Relaxed structures from a DFT study of these cases:
- a Ge dangling bond (backed by two O and one Ge) with added F near the interface of GeO2 on Ge(001) (model 2)
- a Ge dangling bond (backed by two O and one Ge) near the interface of GeO2 on Ge(001) (model 2)

They can include metastable forms and reference structures, such as a clean host or a free molecule. Learned potentials proposed many of the starting structures, and made any amorphous part.

A periodic cell (FGe124H4O64, net moment 1 μB), relaxed in r2SCAN:
193
Lattice="11.3532 0 0 0 11.3532 0 -0.3471 0.6245 28.2975" pbc="T T T"
O 11.116 2.509 0.045
Ge 4.573 4.315 0.08
O 6.197 8.161 0.088
Ge 7.637 1.667 0.16
O 0.665 8.384 0.155
O 3.974 9.772 0.308
O 9.868 10.164 0.854
O 9.546 4.492 1.011
Ge 5.205 8.952 1.313
Ge 2.909 5.69 1.404
Ge 5.863 2.825 1.531
Ge 11.073 9.012 1.522
Ge 8.402 5.71 1.625
Ge 8.71 11.335 1.6
Ge 2.251 0.75 1.729
Ge 0.382 2.433 1.718
Ge 1.374 4.402 2.821
Ge 4.127 7.27 2.822
Ge 9.813 7.306 2.831
Ge 6.914 10.138 2.784
Ge 4.196 1.635 2.934
Ge 1.296 10.22 2.981
Ge 9.925 1.496 3.089
Ge 6.974 4.379 3.059
Ge 11.264 5.846 4.221
Ge 5.589 0.169 4.318
Ge 5.549 5.903 4.344
Ge 2.721 8.681 4.278
Ge 8.326 8.677 4.25
Ge 8.467 2.982 4.398
Ge 2.807 3.101 4.352
Ge 11.265 0.122 4.545
Ge 9.896 4.44 5.743
Ge 1.285 7.27 5.705
Ge 4.166 10.086 5.713
Ge 1.392 1.629 5.769
Ge 6.987 1.591 5.769
Ge 4.163 4.491 5.801
Ge 7.001 7.279 5.762
Ge 9.754 10.039 5.777
Ge 2.779 0.173 7.15
Ge 8.395 0.158 7.19
Ge -0.047 3.027 7.199
Ge 5.571 3.022 7.192
Ge 8.444 5.845 7.159
Ge 2.71 5.886 7.182
Ge 5.577 8.694 7.187
Ge 11.229 8.663 7.18
Ge 4.141 1.59 8.623
Ge 9.837 1.591 8.579
Ge 7.009 4.443 8.576
Ge 1.328 4.462 8.634
Ge 9.838 7.243 8.607
Ge 4.158 7.264 8.602
Ge 1.321 10.138 8.571
Ge 6.998 10.115 8.622
Ge 8.431 3.031 10
Ge 5.591 5.844 10.038
Ge 2.731 8.686 9.987
Ge 8.402 8.652 10.025
Ge -0.11 11.534 10.033
F 2.717 11.556 9.996
Ge 5.61 11.562 10.033
Ge 2.752 3.049 10.062
Ge -0.112 5.842 10.066
Ge 7.005 1.652 11.431
Ge 1.35 7.276 11.414
Ge 9.823 10.081 11.412
Ge 4.114 10.163 11.37
Ge 1.341 1.594 11.466
Ge 4.173 4.448 11.494
Ge 9.828 4.402 11.464
Ge 6.972 7.276 11.48
Ge -0.07 8.673 12.838
Ge 5.498 8.729 12.84
Ge 8.379 11.507 12.781
Ge -0.093 3.021 12.916
Ge 8.396 5.823 12.888
Ge 2.76 5.906 12.892
Ge 2.798 11.539 12.911
Ge 5.599 3.031 12.951
Ge 9.77 1.527 14.202
Ge 9.911 7.198 14.243
Ge 1.386 10.062 14.248
Ge 6.921 10.17 14.205
Ge 1.318 4.528 14.292
Ge 4.225 1.548 14.381
Ge 6.99 4.475 14.418
Ge 4.125 7.351 14.357
Ge 8.276 8.567 15.421
Ge -0.056 11.504 15.527
Ge 2.792 3.103 15.594
Ge 8.386 2.908 15.659
Ge -0.107 5.866 15.842
Ge 5.843 6.293 15.795
Ge 2.685 8.695 15.844
Ge 5.638 11.454 15.876
O 7.119 7.454 16.16
H 3.613 3.962 16.564
Ge 1.195 1.775 16.8
O 8.867 9.33 16.888
Ge 10.099 3.997 16.974
Ge 7.06 1.61 17.218
Ge 1.065 7.479 17.33
Ge 4.05 10.122 17.299
Ge 10.396 10.097 17.283
O 0.045 2.922 17.548
O 5.234 6.208 17.473
O 0.051 8.8 17.953
O 5.918 2.733 18.058
Ge 2.596 0.56 18.379
O 9.207 4.246 18.484
O 4.563 8.928 18.545
O 9.993 11.253 18.543
O 1.691 6.625 18.764
Ge 5.294 7.355 18.813
Ge 8.359 0.459 18.943
O 7.328 10.37 18.978
O 3.337 2.023 19.115
Ge 4.994 2.388 19.505
O 1.605 11.014 19.524
O 6.806 7.722 19.634
O 4.405 6.395 19.995
Ge 9.876 4.222 20.092
O 5.609 0.886 20.167
H 8.499 1.155 20.292
O 10.791 5.709 20.276
Ge 1.185 5.896 20.281
Ge 7.293 9.26 20.308
O 10.873 2.824 20.453
O 1.898 4.291 20.543
O 5.175 3.627 20.701
O 8.867 9.067 21.014
O 8.473 3.978 21.088
Ge 5.045 5.29 21.188
Ge 1.106 11.268 21.173
Ge 0.974 3.049 21.403
O 10.752 11.066 21.396
O 1.723 1.498 21.621
O 6.348 9.984 21.619
O 1.585 6.891 21.661
Ge 5.717 11.599 21.785
O 6.553 5.846 21.86
O 1.826 9.956 22.047
Ge 9.749 9.937 22.259
Ge 7.898 4.907 22.439
O 4.01 8.294 22.359
O 3.891 5.38 22.494
O 4.206 11.325 22.605
O 6.518 1.485 22.694
Ge 3.002 6.866 22.682
O 9.247 5.898 22.919
Ge 3.35 9.84 22.856
O 0.518 3.633 22.984
O 10.419 8.601 23.154
O 8.772 10.954 23.299
O 7.439 3.916 23.789
Ge 9.373 7.371 23.835
O 7.723 7.971 23.983
Ge 6.722 2.383 24.171
O 0.595 11.076 24.205
O 2.633 6.962 24.392
H 1.296 10.42 24.365
Ge 0.915 3.283 24.645
O 2.998 9.753 24.589
O 2.559 2.689 24.744
Ge 8.46 11.229 24.997
O 5.331 2.802 25.126
O 7.855 1.51 25.17
O 10.25 7.091 25.301
O 5.123 8.123 25.349
O -0.137 2.129 25.436
O 0.717 4.819 25.416
Ge 3.373 8.213 25.379
Ge 6.831 8.495 25.4
O 7.14 10.216 25.57
Ge 0.106 11.769 25.725
Ge 3.809 2.729 25.954
O 9.847 11.131 26.067
Ge 10.779 5.694 26.18
O 9.371 4.701 26.51
O 7.543 7.553 26.689
O 3.846 1.281 26.949
O 2.551 8.149 26.901
O 3.497 4.118 26.981
O 1.268 11.338 26.964
H 6.614 1.8 27.192
O 5.348 6.082 27.622
O 0.155 6.359 27.613
Ge 9.167 3.86 28.041
Ge 2.674 11.775 27.959
Ge 6.611 7.211 28.134
Ge 1.319 7.602 28.061

A periodic cell (FGe124H4O64, net moment 1 μB), relaxed in r2SCAN:
193
Lattice="11.3532 0 0 0 11.3532 0 -0.3471 0.6245 28.2975" pbc="T T T"
O 11.114 2.51 0.047
Ge 4.568 4.322 0.077
O 6.204 8.169 0.09
O 0.663 8.389 0.145
Ge 7.638 1.665 0.158
O 3.975 9.776 0.306
O 9.859 10.167 0.852
O 9.542 4.493 1.009
Ge 5.206 8.956 1.312
Ge 2.904 5.693 1.409
Ge 5.861 2.827 1.519
Ge 11.069 9.015 1.512
Ge 8.398 5.712 1.621
Ge 8.709 11.339 1.606
Ge 2.249 0.753 1.729
Ge 0.381 2.436 1.719
Ge 1.371 4.403 2.829
Ge 4.125 7.276 2.822
Ge 9.814 7.309 2.82
Ge 6.909 10.143 2.788
Ge 4.196 1.643 2.929
Ge 6.969 4.375 3.05
Ge 1.289 10.222 2.975
Ge 9.927 1.5 3.097
Ge 11.257 5.854 4.221
Ge 8.335 8.68 4.242
Ge 5.581 0.18 4.319
Ge 5.546 5.895 4.336
Ge 2.712 8.689 4.275
Ge 8.461 2.987 4.398
Ge 2.806 3.096 4.358
Ge 11.271 0.123 4.55
Ge 9.887 4.449 5.742
Ge 1.296 7.259 5.704
Ge 7.003 7.277 5.733
Ge 4.16 10.092 5.708
Ge 1.393 1.628 5.789
Ge 6.999 1.58 5.772
Ge 4.141 4.506 5.804
Ge 9.739 10.062 5.779
Ge 5.581 8.692 7.137
Ge 2.78 0.173 7.187
Ge -0.054 3.035 7.196
Ge 5.582 3.04 7.168
Ge 2.721 5.91 7.214
Ge 8.436 5.854 7.161
Ge 11.211 8.653 7.156
Ge 8.374 11.499 7.226
Ge 1.283 10.121 8.549
Ge 4.166 1.628 8.603
Ge 9.846 1.591 8.569
Ge 7.01 4.437 8.587
Ge 1.329 4.452 8.625
Ge 9.849 7.241 8.617
Ge 4.186 7.316 8.625
Ge 6.951 10.082 8.649
Ge 5.578 0.235 10.038
Ge 8.44 3.024 10.001
Ge 5.581 5.825 10.041
Ge 2.699 8.723 9.987
F 5.576 8.693 9.966
Ge 8.429 8.661 10.03
Ge -0.084 11.546 10.032
Ge 2.742 3.023 10.061
Ge -0.101 5.832 10.068
Ge 6.989 1.67 11.429
Ge 1.333 7.295 11.413
Ge 4.138 10.138 11.387
Ge 9.855 10.077 11.412
Ge 1.329 1.604 11.489
Ge 4.179 4.42 11.493
Ge 9.82 4.41 11.467
Ge 6.966 7.284 11.467
Ge 8.374 11.504 12.756
Ge -0.105 3.026 12.915
Ge 8.391 5.831 12.892
Ge 2.764 5.911 12.868
Ge -0.075 8.668 12.865
Ge 5.499 8.722 12.867
Ge 2.801 11.54 12.887
Ge 5.608 3.039 12.974
Ge 9.767 1.509 14.193
Ge 1.39 10.069 14.243
Ge 6.923 10.177 14.204
Ge 1.331 4.529 14.278
Ge 9.907 7.183 14.26
Ge 4.221 1.55 14.373
Ge 7.012 4.476 14.433
Ge 4.117 7.343 14.368
Ge 8.272 8.568 15.42
Ge -0.053 11.501 15.528
Ge 2.796 3.105 15.59
Ge 8.397 2.896 15.662
Ge -0.097 5.855 15.842
Ge 5.847 6.288 15.802
Ge 2.682 8.7 15.844
Ge 5.636 11.457 15.872
O 7.099 7.476 16.168
H 3.612 3.967 16.561
Ge 1.201 1.774 16.796
O 8.849 9.361 16.877
Ge 10.109 3.988 16.974
Ge 7.063 1.603 17.221
Ge 1.065 7.476 17.329
Ge 4.057 10.117 17.298
Ge 10.391 10.096 17.282
O 5.239 6.198 17.479
O 0.053 2.916 17.556
O 0.025 8.78 17.945
O 5.931 2.733 18.064
Ge 2.603 0.556 18.373
O 9.212 4.246 18.48
O 4.565 8.922 18.545
O 9.993 11.248 18.547
O 1.694 6.634 18.768
Ge 5.296 7.35 18.816
Ge 8.358 0.451 18.946
O 7.325 10.365 18.985
O 3.343 2.022 19.105
Ge 4.998 2.386 19.505
O 1.602 11.016 19.514
O 6.806 7.717 19.642
O 4.404 6.393 19.998
Ge 9.875 4.224 20.09
O 5.606 0.882 20.171
H 8.498 1.152 20.294
O 10.792 5.711 20.273
Ge 1.185 5.897 20.28
Ge 7.291 9.256 20.316
O 10.87 2.826 20.456
O 1.897 4.291 20.537
O 5.173 3.624 20.703
O 8.867 9.065 21.019
O 8.469 3.984 21.081
Ge 5.042 5.286 21.19
Ge 1.107 11.268 21.165
Ge 0.975 3.05 21.399
O 10.754 11.065 21.392
O 1.725 1.498 21.613
O 6.347 9.981 21.626
O 1.582 6.888 21.665
Ge 5.715 11.597 21.79
O 6.547 5.845 21.867
O 1.829 9.955 22.037
Ge 9.752 9.938 22.26
Ge 7.898 4.908 22.438
O 4.007 8.291 22.361
O 3.887 5.375 22.495
O 4.206 11.322 22.613
O 6.516 1.485 22.696
Ge 3 6.862 22.684
O 9.247 5.9 22.915
Ge 3.347 9.838 22.856
O 0.525 3.634 22.981
O 10.422 8.602 23.156
O 8.777 10.958 23.299
O 7.447 3.914 23.788
Ge 9.374 7.372 23.833
O 7.724 7.973 23.98
Ge 6.723 2.385 24.172
O 0.597 11.075 24.202
O 2.635 6.957 24.395
H 1.293 10.414 24.365
Ge 0.918 3.284 24.643
O 2.989 9.748 24.588
O 2.561 2.69 24.743
Ge 8.463 11.23 24.997
O 5.334 2.808 25.129
O 7.856 1.511 25.171
O 10.248 7.09 25.3
O 5.123 8.131 25.346
O -0.135 2.13 25.431
O 0.717 4.819 25.414
Ge 3.372 8.211 25.38
Ge 6.831 8.498 25.396
O 7.144 10.217 25.569
Ge 0.109 11.77 25.722
Ge 3.81 2.734 25.954
O 9.85 11.133 26.066
Ge 10.778 5.694 26.178
O 9.371 4.7 26.509
O 7.54 7.553 26.685
O 2.554 8.145 26.904
O 3.849 1.289 26.953
O 3.494 4.125 26.976
O 1.272 11.342 26.961
H 6.623 1.786 27.191
O 5.337 6.096 27.62
O 0.153 6.359 27.611
Ge 9.166 3.86 28.04
Ge 2.676 11.779 27.959
Ge 6.608 7.215 28.131
Ge 1.316 7.603 28.06

A periodic cell (FGe124H4O64, charge -1), relaxed in r2SCAN:
193
Lattice="11.3532 0 0 0 11.3532 0 -0.3471 0.6245 28.2975" pbc="T T T"
O 11.109 2.523 0.055
Ge 4.565 4.328 0.087
O 6.186 8.178 0.085
O 0.65 8.387 0.147
Ge 7.632 1.67 0.174
O 3.968 9.78 0.306
O 9.854 10.171 0.855
O 9.539 4.518 1.002
Ge 5.2 8.964 1.321
Ge 2.9 5.697 1.423
Ge 5.852 2.833 1.531
Ge 11.064 9.019 1.522
Ge 8.391 5.722 1.64
Ge 8.705 11.343 1.618
Ge 2.24 0.76 1.747
Ge 0.372 2.446 1.731
Ge 1.364 4.409 2.844
Ge 4.123 7.283 2.834
Ge 9.81 7.317 2.836
Ge 6.903 10.148 2.799
Ge 4.189 1.648 2.944
Ge 1.283 10.224 2.987
Ge 9.92 1.507 3.107
Ge 6.964 4.38 3.063
Ge 11.251 5.86 4.234
Ge 5.574 0.185 4.328
Ge 5.541 5.901 4.346
Ge 2.707 8.693 4.284
Ge 8.326 8.686 4.253
Ge 8.452 2.993 4.409
Ge 2.8 3.104 4.37
Ge 11.262 0.129 4.558
Ge 1.293 7.264 5.719
Ge 7 7.279 5.747
Ge 4.156 10.095 5.721
Ge 1.388 1.631 5.802
Ge 6.992 1.583 5.786
Ge 4.138 4.511 5.819
Ge 9.883 4.451 5.757
Ge 9.733 10.065 5.792
Ge 5.574 8.696 7.141
Ge 2.774 0.177 7.188
Ge -0.058 3.038 7.2
Ge 5.576 3.045 7.171
Ge 2.719 5.916 7.219
Ge 8.431 5.857 7.166
Ge 11.203 8.656 7.156
Ge 8.367 11.501 7.228
Ge 4.166 1.626 8.612
Ge 9.84 1.592 8.579
Ge 7.006 4.437 8.598
Ge 1.327 4.456 8.635
Ge 9.847 7.242 8.628
Ge 4.186 7.32 8.64
Ge 1.28 10.119 8.556
Ge 6.948 10.081 8.66
Ge 5.574 0.236 10.032
Ge 8.436 3.025 9.994
Ge 5.577 5.824 10.039
Ge 2.692 8.726 9.979
F 5.579 8.685 9.97
Ge 8.426 8.661 10.025
Ge -0.09 11.546 10.023
Ge 2.739 3.025 10.052
Ge -0.104 5.833 10.063
Ge 6.988 1.668 11.431
Ge 1.331 7.297 11.416
Ge 4.135 10.134 11.389
Ge 9.852 10.077 11.414
Ge 1.324 1.607 11.486
Ge 4.175 4.418 11.495
Ge 9.811 4.415 11.469
Ge 6.962 7.285 11.47
Ge 8.369 11.504 12.744
Ge -0.11 3.027 12.899
Ge 8.388 5.832 12.88
Ge 2.764 5.914 12.856
Ge -0.081 8.666 12.857
Ge 5.492 8.725 12.851
Ge 2.793 11.541 12.866
Ge 5.606 3.04 12.964
Ge 9.765 1.506 14.183
Ge 1.388 10.071 14.232
Ge 6.927 10.167 14.198
Ge 1.331 4.527 14.267
Ge 9.896 7.188 14.263
Ge 4.212 1.548 14.36
Ge 7.008 4.48 14.43
Ge 4.124 7.336 14.365
Ge 8.264 8.566 15.416
Ge -0.055 11.501 15.515
Ge 8.397 2.898 15.647
Ge 2.791 3.102 15.573
Ge -0.097 5.851 15.825
Ge 5.849 6.285 15.79
Ge 2.682 8.698 15.825
Ge 5.628 11.456 15.848
O 7.088 7.484 16.181
H 3.609 3.96 16.549
Ge 1.197 1.773 16.782
O 8.843 9.367 16.873
Ge 10.111 3.986 16.961
Ge 7.059 1.597 17.193
Ge 1.064 7.473 17.308
Ge 4.057 10.114 17.28
Ge 10.391 10.093 17.267
O 5.244 6.183 17.476
O 0.049 2.911 17.555
O 0.023 8.774 17.933
O 5.938 2.728 18.061
Ge 2.601 0.552 18.355
O 9.215 4.247 18.474
O 4.568 8.919 18.533
O 9.994 11.233 18.548
O 1.69 6.633 18.759
Ge 5.298 7.347 18.797
Ge 8.358 0.45 18.921
O 7.318 10.367 18.981
O 3.34 2.015 19.102
Ge 4.996 2.381 19.491
O 1.605 11.015 19.51
O 6.803 7.715 19.639
O 4.405 6.396 19.991
Ge 9.88 4.217 20.08
O 5.602 0.881 20.169
H 8.492 1.152 20.27
O 10.795 5.703 20.282
Ge 1.188 5.897 20.269
Ge 7.288 9.256 20.306
O 10.875 2.821 20.452
O 1.902 4.29 20.534
O 5.169 3.62 20.692
O 8.861 9.061 21.018
O 8.48 3.975 21.084
Ge 5.044 5.285 21.175
Ge 1.107 11.268 21.156
Ge 0.979 3.049 21.394
O 10.754 11.063 21.395
O 1.723 1.496 21.617
O 6.348 9.979 21.622
O 1.588 6.884 21.657
Ge 5.713 11.594 21.784
O 6.552 5.839 21.852
O 1.826 9.957 22.038
Ge 9.748 9.935 22.256
Ge 7.898 4.902 22.431
O 4.008 8.293 22.356
O 3.896 5.377 22.489
O 4.206 11.32 22.613
O 6.513 1.48 22.696
Ge 3.006 6.86 22.677
O 9.242 5.898 22.919
Ge 3.344 9.837 22.854
O 0.529 3.635 22.977
O 10.413 8.599 23.156
O 8.775 10.955 23.299
O 7.437 3.913 23.783
Ge 9.367 7.369 23.838
O 7.717 7.969 23.989
Ge 6.716 2.383 24.17
O 0.593 11.068 24.211
O 2.637 6.954 24.387
H 1.295 10.414 24.374
Ge 0.914 3.284 24.641
O 2.985 9.745 24.585
O 2.557 2.692 24.749
Ge 8.458 11.23 24.996
O 5.325 2.802 25.125
O 7.853 1.512 25.166
O 10.244 7.088 25.303
O 5.117 8.13 25.341
O -0.143 2.128 25.422
O 0.708 4.82 25.409
Ge 3.365 8.208 25.38
Ge 6.825 8.496 25.406
O 7.137 10.218 25.567
Ge 0.105 11.771 25.727
Ge 3.805 2.738 25.963
O 9.844 11.134 26.066
Ge 10.773 5.692 26.185
O 9.367 4.696 26.512
O 7.533 7.559 26.698
O 2.54 8.144 26.898
O 3.839 1.294 26.96
O 3.497 4.136 26.974
O 1.266 11.352 26.968
H 6.623 1.805 27.197
O 5.333 6.102 27.626
O 0.156 6.357 27.611
Ge 2.667 11.788 27.976
Ge 9.158 3.869 28.053
Ge 6.6 7.224 28.149
Ge 1.312 7.605 28.073

A periodic cell (FGe124H4O64, charge -1), relaxed in r2SCAN:
193
Lattice="11.3532 0 0 0 11.3532 0 -0.3471 0.6245 28.2975" pbc="T T T"
O 11.111 2.526 0.054
Ge 4.571 4.33 0.087
O 6.184 8.179 0.081
O 0.658 8.394 0.149
Ge 7.633 1.674 0.17
O 3.971 9.784 0.305
O 9.862 10.174 0.852
O 9.542 4.521 0.998
Ge 5.202 8.967 1.321
Ge 2.907 5.702 1.416
Ge 5.855 2.835 1.533
Ge 11.07 9.024 1.524
Ge 8.398 5.724 1.645
Ge 8.707 11.343 1.61
Ge 2.242 0.765 1.749
Ge 0.371 2.452 1.733
Ge 1.369 4.42 2.836
Ge 4.128 7.283 2.831
Ge 9.816 7.322 2.84
Ge 6.911 10.149 2.794
Ge 4.19 1.653 2.946
Ge 1.286 10.229 2.991
Ge 9.915 1.507 3.102
Ge 6.967 4.38 3.066
Ge 11.261 5.866 4.239
Ge 5.574 0.177 4.322
Ge 5.557 5.915 4.348
Ge 2.721 8.699 4.28
Ge 8.319 8.678 4.255
Ge 8.453 2.99 4.414
Ge 2.793 3.11 4.363
Ge 11.265 0.144 4.556
Ge 1.296 7.283 5.726
Ge 4.162 10.095 5.723
Ge 1.397 1.635 5.802
Ge 6.981 1.586 5.791
Ge 4.152 4.509 5.801
Ge 9.888 4.451 5.755
Ge 6.995 7.293 5.776
Ge 9.743 10.059 5.776
Ge 2.784 0.175 7.194
Ge 8.402 0.164 7.209
Ge -0.055 3.04 7.19
Ge 5.577 3.062 7.184
Ge 2.709 5.885 7.203
Ge 8.437 5.857 7.152
Ge 5.564 8.71 7.202
Ge 11.191 8.661 7.172
Ge 4.162 1.644 8.608
Ge 9.846 1.609 8.59
Ge 1.313 4.456 8.646
Ge 7.021 4.454 8.595
Ge 9.832 7.234 8.626
Ge 4.159 7.26 8.618
Ge 1.272 10.124 8.553
F 4.153 10.124 8.587
Ge 7.006 10.117 8.634
Ge 8.425 3.027 10.002
Ge 5.577 5.835 10.036
Ge 2.745 8.748 9.956
Ge 8.413 8.668 10.022
Ge -0.101 11.536 10.022
Ge 5.558 11.552 10.009
Ge 2.752 3.043 10.052
Ge -0.102 5.852 10.073
Ge 6.976 1.651 11.42
Ge 1.357 7.314 11.402
Ge 4.135 10.141 11.423
Ge 9.837 10.082 11.427
Ge 1.332 1.603 11.473
Ge 4.172 4.437 11.51
Ge 9.817 4.414 11.459
Ge 6.967 7.282 11.473
Ge 8.37 11.521 12.749
Ge -0.078 8.661 12.843
Ge -0.103 3.024 12.896
Ge 8.391 5.831 12.877
Ge 2.749 5.918 12.862
Ge 5.5 8.724 12.85
Ge 2.793 11.544 12.885
Ge 5.612 3.04 12.953
Ge 9.773 1.512 14.187
Ge 1.381 10.065 14.232
Ge 6.936 10.173 14.192
Ge 1.332 4.522 14.271
Ge 9.894 7.2 14.259
Ge 4.222 1.556 14.362
Ge 6.996 4.486 14.426
Ge 4.122 7.332 14.359
Ge 8.264 8.573 15.416
Ge -0.049 11.506 15.517
Ge 8.399 2.907 15.64
Ge 2.793 3.101 15.579
Ge -0.102 5.851 15.818
Ge 5.847 6.294 15.79
Ge 2.686 8.7 15.824
Ge 5.631 11.453 15.845
O 7.086 7.492 16.181
H 3.614 3.958 16.553
Ge 1.2 1.775 16.79
O 8.844 9.378 16.87
Ge 10.109 3.989 16.962
Ge 7.063 1.599 17.186
Ge 1.064 7.472 17.301
Ge 4.056 10.12 17.279
Ge 10.395 10.098 17.266
O 5.241 6.191 17.474
O 0.049 2.914 17.554
O 0.023 8.774 17.926
O 5.936 2.727 18.05
Ge 2.603 0.555 18.361
O 9.211 4.248 18.473
O 4.569 8.926 18.532
O 9.999 11.238 18.546
O 1.685 6.628 18.751
Ge 5.299 7.354 18.797
Ge 8.362 0.456 18.919
O 7.325 10.371 18.981
O 3.346 2.014 19.11
Ge 5.003 2.385 19.489
O 1.612 11.011 19.514
O 6.804 7.72 19.637
O 4.406 6.402 19.989
Ge 9.873 4.224 20.081
O 5.62 0.889 20.165
H 8.498 1.164 20.264
O 10.79 5.709 20.277
Ge 1.183 5.898 20.265
Ge 7.292 9.259 20.306
O 10.865 2.826 20.457
O 1.893 4.291 20.53
O 5.176 3.629 20.685
O 8.862 9.06 21.021
O 8.469 3.988 21.078
Ge 5.043 5.29 21.174
Ge 1.104 11.268 21.158
Ge 0.972 3.052 21.396
O 10.751 11.064 21.391
O 1.716 1.499 21.614
O 1.585 6.89 21.649
O 6.349 9.983 21.621
Ge 5.716 11.598 21.78
O 6.546 5.846 21.86
O 1.819 9.958 22.042
O 4.006 8.296 22.345
Ge 9.749 9.936 22.258
Ge 7.895 4.909 22.433
O 3.888 5.379 22.481
O 4.198 11.325 22.588
O 6.512 1.481 22.698
Ge 3.001 6.866 22.67
Ge 3.345 9.84 22.846
O 9.241 5.901 22.918
O 0.53 3.64 22.98
O 10.416 8.601 23.157
O 8.775 10.957 23.299
O 7.439 3.915 23.782
Ge 9.37 7.372 23.839
O 7.721 7.972 23.991
Ge 6.718 2.385 24.171
O 0.596 11.074 24.21
O 2.635 6.965 24.38
H 1.304 10.425 24.372
Ge 0.916 3.288 24.644
O 2.999 9.754 24.579
O 2.558 2.695 24.75
Ge 8.46 11.232 24.997
O 5.324 2.805 25.12
O 7.855 1.514 25.166
O 10.248 7.09 25.303
O 5.121 8.128 25.335
O -0.141 2.132 25.424
O 0.713 4.825 25.411
Ge 3.37 8.214 25.375
Ge 6.829 8.498 25.409
O 7.139 10.22 25.567
Ge 0.108 11.775 25.728
Ge 3.807 2.741 25.964
O 9.847 11.137 26.065
Ge 10.778 5.696 26.187
O 9.372 4.699 26.509
O 7.537 7.562 26.701
O 2.54 8.155 26.889
O 3.842 1.297 26.961
O 3.502 4.141 26.973
O 1.272 11.356 26.965
H 6.62 1.818 27.193
O 5.343 6.101 27.628
O 0.16 6.364 27.612
Ge 2.67 11.793 27.978
Ge 9.16 3.871 28.051
Ge 1.319 7.613 28.069
Ge 6.605 7.227 28.153
